Relaxed structures from a DFT study of the aqueous equilibrium [Cu(CH2N5)(H2O)] + CH2N5⁻ ⇌ [Cu(CH2N5)2]⁻ + H2O; ligand, in any protonation state: 5-aminotetrazolate

They can include metastable forms and fragments. Learned potentials proposed many of the starting structures.

A dissolved species (2 C, 1 Cu, 4 H and 10 N atoms, charge -1, singlet), relaxed in B3LYP-D4 in a continuum of water:
17
pbc="F F F"
Cu 0.203 0.571 0.072
N 0.247 -1.669 2.624
C -0.251 -0.408 2.824
N -0.34 0.544 1.874
N -0.95 1.603 2.47
N -1.204 1.289 3.698
N -0.783 0.034 3.967
H 0.913 -1.767 1.861
H 0.53 -2.158 3.47
N -1.189 -0.155 -2.94
C 0.111 0.273 -2.868
N 0.748 0.61 -1.728
N 1.981 1.039 -2.109
N 2.06 0.96 -3.397
N 0.91 0.484 -3.918
H -1.431 -0.647 -3.797
H -1.556 -0.6 -2.102

A dissolved species (2 C, 1 Cu, 4 H and 10 N atoms, charge -1, singlet), relaxed in B3LYP-D4 in a continuum of water:
17
pbc="F F F"
Cu 0.317 -0.354 -0.437
N -2.229 1.616 -1.526
C -0.971 1.761 -2.052
N -0.641 2.614 -3.026
N 0.664 2.376 -3.275
N 1.113 1.438 -2.508
N 0.098 1.015 -1.709
H -2.84 2.419 -1.649
H -2.276 1.211 -0.594
N 1.31 -0.582 2.804
C 0.922 -1.706 2.122
N 0.931 -2.946 2.619
N 0.542 -3.738 1.598
N 0.308 -3.036 0.537
N 0.54 -1.729 0.829
H 1.27 -0.658 3.817
H 0.944 0.299 2.45

A dissolved species (2 C, 1 Cu, 4 H and 10 N atoms, charge -1, singlet), relaxed in B3LYP-D4 in a continuum of water:
17
pbc="F F F"
Cu 0.395 -0.715 -0.262
N -0.979 1.905 -1.918
C -0.624 0.771 -2.602
N -0.099 -0.335 -2.038
N 0.037 -1.234 -3.047
N -0.386 -0.687 -4.14
N -0.812 0.573 -3.91
H -1.067 2.741 -2.491
H -0.486 2.067 -1.043
N -0.364 0.522 2.806
C 0.495 -0.539 2.686
N 0.884 -1.087 1.517
N 1.781 -2.054 1.844
N 1.911 -2.071 3.13
N 1.123 -1.136 3.703
H -0.789 0.627 3.724
H -1.022 0.65 2.041

A dissolved species (2 C, 1 Cu, 4 H and 10 N atoms, charge -1, singlet), relaxed in B3LYP-D4 in a continuum of water:
17
pbc="F F F"
Cu 0.219 0.356 -0.418
N 0.883 -1.464 4.432
C 0.389 -0.747 3.365
N -0.704 0.043 3.432
N -0.885 0.497 2.195
N 0.054 0.001 1.425
N 0.886 -0.794 2.125
H 1.863 -1.724 4.353
H 0.653 -1.077 5.344
N -1.707 -0.052 -3.182
C -0.469 0.529 -3.286
N 0.384 0.71 -2.258
N 1.507 1.249 -2.802
N 1.323 1.374 -4.076
N 0.095 0.935 -4.427
H -2.151 0.014 -2.27
H -2.34 0.151 -3.952

A dissolved species (2 C, 1 Cu, 4 H and 10 N atoms, charge -1, singlet), relaxed in B3LYP-D4 in a continuum of water:
17
pbc="F F F"
Cu -0.395 -0.032 -0.402
N 2.128 -2.302 -0.358
C 0.825 -2.724 -0.406
N -0.249 -1.908 -0.399
N -1.333 -2.728 -0.388
N -0.918 -3.953 -0.387
N 0.431 -4.001 -0.398
H 2.812 -2.986 -0.671
H 2.304 -1.365 -0.713
N -0.596 2.428 1.927
C -0.643 2.739 0.593
N -0.543 1.843 -0.41
N -0.567 2.572 -1.558
N -0.673 3.822 -1.245
N -0.724 3.977 0.095
H -0.877 1.482 2.171
H -0.982 3.137 2.546

A dissolved species (2 C, 1 Cu, 4 H and 10 N atoms, charge -1, singlet), relaxed in B3LYP-D4 in a continuum of water:
17
pbc="F F F"
Cu 0.165 -0.362 0.116
N 2.442 2.153 0.149
C 2.6 1.095 -0.707
N 1.743 0.06 -0.817
N 2.234 -0.72 -1.817
N 3.315 -0.172 -2.268
N 3.586 0.97 -1.601
H 1.889 1.969 0.983
H 3.289 2.684 0.336
N -3.132 -0.632 -0.629
C -2.693 -0.891 0.643
N -1.412 -0.788 1.049
N -1.425 -1.061 2.381
N -2.644 -1.309 2.734
N -3.477 -1.215 1.676
H -4.039 -1.033 -0.859
H -2.442 -0.748 -1.368

A dissolved species (2 C, 1 Cu, 4 H and 10 N atoms, charge -1, singlet), relaxed in B3LYP-D4 in a continuum of water:
17
pbc="F F F"
Cu 0.048 0.005 0.051
N 1.572 -2.465 -1.715
C 0.866 -2.765 -0.579
N 0.202 -1.867 0.175
N -0.409 -2.587 1.153
N -0.122 -3.836 0.979
N 0.677 -3.997 -0.097
H 1.923 -1.512 -1.781
H 2.254 -3.165 -1.995
N -1.756 2.446 1.584
C -0.887 2.763 0.572
N -0.107 1.876 -0.078
N 0.642 2.61 -0.943
N 0.32 3.855 -0.806
N -0.637 4 0.135
H -2.113 1.494 1.58
H -2.473 3.144 1.766

A dissolved species (2 C, 1 Cu, 4 H and 10 N atoms, charge -1, singlet), relaxed in B3LYP-D4 in a continuum of water:
17
pbc="F F F"
Cu 0.306 0.452 0.646
N -1.005 -4.485 -0.433
C -0.32 -3.397 0.061
N -0.649 -2.124 -0.178
N 0.242 -1.428 0.554
N 1.058 -2.232 1.195
N 0.729 -3.488 0.905
H -1.524 -4.308 -1.29
H -0.461 -5.344 -0.474
N -0.318 3.045 -1.455
C 0.124 3.284 -0.18
N 0.372 2.33 0.74
N 0.72 2.994 1.874
N 0.676 4.264 1.632
N 0.306 4.495 0.355
H -0.083 2.134 -1.842
H -0.173 3.809 -2.11

A dissolved species with 12 outer waters (2 C, 1 Cu, 28 H, 10 N and 12 O atoms, charge -1, singlet), relaxed in B3LYP-D4 in a continuum of water:
53
pbc="F F F"
Cu 1.008 0.106 -0.389
N 2.507 -1.728 1.979
C 1.517 -0.868 2.335
N 0.858 -0.062 1.478
N -0.071 0.581 2.215
N 0.016 0.185 3.439
N 0.997 -0.727 3.565
H 3.011 -1.515 1.114
H 3.078 -2.089 2.738
N -0.86 0.846 -3.151
C 0.473 0.543 -3.279
N 1.277 0.221 -2.249
N 2.504 0.035 -2.78
N 2.44 0.249 -4.052
N 1.186 0.571 -4.41
H -1.349 0.898 -4.043
H -1.359 0.256 -2.463
O -1.504 -2.734 2.532
H -0.801 -2.437 3.13
H -2.172 -2.002 2.535
O -3.395 -0.742 2.497
H -3.157 -0.216 3.298
H -3.197 -0.139 1.759
O -2.497 0.849 4.595
H -2.725 1.668 4.097
H -1.561 0.658 4.35
O 4.032 -0.978 -0.574
H 3.633 -0.626 -1.404
H 4.61 -0.265 -0.262
O -1.225 3.018 -1.298
H -1.11 2.373 -2.036
H -1.806 3.708 -1.652
O -3.277 2.934 2.901
H -2.947 2.495 2.078
H -2.776 3.762 2.962
O -2.219 -0.686 -1.085
H -2.249 0.002 -0.387
H -1.655 -1.407 -0.722
O 0.755 1.088 -7.115
H 0.871 0.89 -6.149
H 0.594 0.225 -7.524
O -0.718 -2.814 -0.084
H 0.243 -2.7 -0.126
H -0.935 -2.799 0.883
O -2.247 1.499 0.776
H -1.922 2.09 0.054
H -1.44 1.259 1.301
O 1.576 -1.997 5.967
H 0.946 -2.73 6.033
H 1.357 -1.554 5.104
O 4.281 0.155 -6.174
H 3.738 0.477 -6.91
H 3.67 0.177 -5.396

A dissolved species with 12 outer waters (2 C, 1 Cu, 28 H, 10 N and 12 O atoms, charge -1, singlet), relaxed in B3LYP-D4 in a continuum of water:
53
pbc="F F F"
Cu 0.785 0.506 0.738
N 2.285 -1.023 5.491
C 1.526 -0.475 4.495
N 0.276 0.001 4.664
N -0.128 0.379 3.456
N 0.824 0.142 2.597
N 1.89 -0.397 3.209
H 3.287 -1.055 5.318
H 2.038 -0.744 6.437
N -1.304 0.183 -1.927
C -0.081 0.757 -2.084
N 0.838 0.907 -1.11
N 1.927 1.436 -1.713
N 1.671 1.594 -2.969
N 0.425 1.184 -3.249
H -1.682 0.129 -0.975
H -2.009 0.429 -2.623
O 3.766 -1.068 1.242
H 3.207 -0.83 2.023
H 3.949 -0.213 0.787
O -2.649 1.223 2.649
H -2.575 2.138 2.339
H -1.742 0.988 2.981
O -1.337 0.894 -5.393
H -1.045 0.139 -5.926
H -0.625 1.019 -4.709
O 1.84 -2.306 -0.258
H 1.777 -1.788 -1.075
H 2.555 -1.86 0.266
O -1.28 0.274 6.962
H -0.722 0.195 6.144
H -1.177 1.196 7.24
O 4.241 1.308 -0.141
H 3.454 1.443 -0.727
H 4.252 2.078 0.447
O -2.73 -0.539 0.521
H -2.03 -1.208 0.697
H -2.726 0.086 1.284
O -3.624 0.384 -3.931
H -2.845 0.548 -4.52
H -4.114 1.22 -3.925
O -1.783 -2.696 -2.149
H -2.734 -2.48 -2.036
H -1.39 -1.8 -2.225
O -4.279 -1.366 -1.708
H -4.077 -0.738 -2.432
H -3.844 -0.991 -0.912
O -0.839 -2.617 0.521
H 0.117 -2.447 0.363
H -1.19 -2.791 -0.381
O 3.454 2.687 -4.84
H 3.357 3.647 -4.766
H 2.82 2.319 -4.173

A dissolved species with 12 outer waters (2 C, 1 Cu, 30 H, 10 N and 13 O atoms, charge -1, singlet), relaxed in B3LYP-D4 in a continuum of water:
56
pbc="F F F"
Cu -0.646 0.501 -0.209
N 0.724 1.879 -3.021
C -0.626 1.834 -2.88
N -1.295 1.31 -1.83
N -2.605 1.433 -2.138
N -2.718 1.989 -3.297
N -1.506 2.258 -3.804
H 1.08 2.484 -3.766
H 1.298 1.86 -2.178
N -0.505 -1.468 2.62
C 0.575 -0.709 2.265
N 0.636 0.073 1.169
N 1.889 0.572 1.155
N 2.54 0.115 2.173
N 1.754 -0.696 2.9
H -0.539 -1.772 3.595
H -1.394 -1.155 2.222
O -2.457 -0.719 0.624
H -2.45 -1.619 0.217
H -3.292 -0.294 0.322
O 5.593 2.127 -0.117
H 5.481 1.727 0.782
H 5.982 3 0.045
O -0.34 -4.035 1.353
H -0.536 -4.611 2.128
H -0.319 -3.134 1.754
O 1.691 3.639 -5.311
H 0.787 3.625 -5.712
H 2.236 3.105 -5.908
O 2.868 2.254 -0.859
H 2.512 1.678 -0.139
H 3.835 2.267 -0.685
O -0.94 3.566 -6.14
H -1.101 2.958 -6.877
H -1.21 3.061 -5.318
O 2.319 -2.284 5.071
H 2.188 -1.655 4.305
H 2.61 -1.73 5.811
O -0.763 -5.362 3.772
H -1.682 -5.622 3.937
H -0.617 -4.567 4.343
O -0.291 -3.057 5.214
H 0.669 -2.808 5.261
H -0.616 -3.012 6.125
O -5.135 2.584 -4.574
H -4.278 2.353 -4.133
H -5.272 1.882 -5.228
O 5.194 0.917 2.33
H 4.245 0.618 2.347
H 5.272 1.548 3.061
O -4.604 0.693 -0.388
H -5.256 0.151 -0.857
H -3.958 0.988 -1.085
O -2.288 -3.284 -0.408
H -1.633 -3.669 0.228
H -3.104 -3.787 -0.265
